Relaxed crystal structures

CsAuO2 (Cmcm), relaxed in r2SCAN:
{"group": "Cmcm", "cell": {"a": 5.175, "b": 12.602, "c": 6.054}, "sites": [["Cs", "4c", 0, 0.1932, 0.25], ["Au", "4c", 0, 0.4978, 0.25], ["O", "8f", 0, 0.3952, 0.5044]]}

NaAuO2 (Cmcm), relaxed in r2SCAN:
{"group": "Cmcm", "cell": {"a": 3.549, "b": 11.238, "c": 5.885}, "sites": [["Na", "4c", 0, 0.2163, 0.25], ["Au", "4c", 0, 0.4966, 0.25], ["O", "8f", 0, 0.3786, 0.5069]]}

TlAuO2 (Cmcm), relaxed in r2SCAN:
{"group": "Cmcm", "cell": {"a": 3.939, "b": 12.845, "c": 6.043}, "sites": [["Tl", "4c", 0, 0.2076, 0.25], ["Au", "4c", 0, 0.4967, 0.25], ["O", "8f", 0, 0.3963, 0.5066]]}

BiAuO2 (Cmcm), relaxed in r2SCAN:
{"group": "Cmcm", "cell": {"a": 3.376, "b": 12.668, "c": 6.628}, "sites": [["Bi", "4c", 0, 0.4116, 0.25], ["Au", "4c", 0, 0.1417, 0.25], ["O", "8f", 0, 0.1424, 0.5519]]}

BaNiO2 (Cmcm), relaxed in r2SCAN:
{"group": "Cmcm", "cell": {"a": 4.676, "b": 10.726, "c": 5.529}, "sites": [["Ba", "4c", 0, 0.1802, 0.25], ["Ni", "4c", 0, 0.495, 0.25], ["O", "8f", 0, 0.3829, 0.5068]]}

BaZnO2 (C2/c), relaxed in r2SCAN:
{"group": "C2/c", "cell": {"a": 4.306, "b": 11.62, "c": 5.885, "beta": 86.73}, "sites": [["Ba", "4e", 0, 0.198, 0.25], ["Zn", "4e", 0, 0.4873, 0.25], ["O", "8f", 0.0406, 0.3825, 0.5086]]}

RbAuO2 (Cmcm), relaxed in r2SCAN:
{"group": "Cmcm", "cell": {"a": 4.679, "b": 12.273, "c": 6.033}, "sites": [["Rb", "4c", 0, 0.1999, 0.25], ["Au", "4c", 0, 0.4975, 0.25], ["O", "8f", 0, 0.392, 0.5049]]}
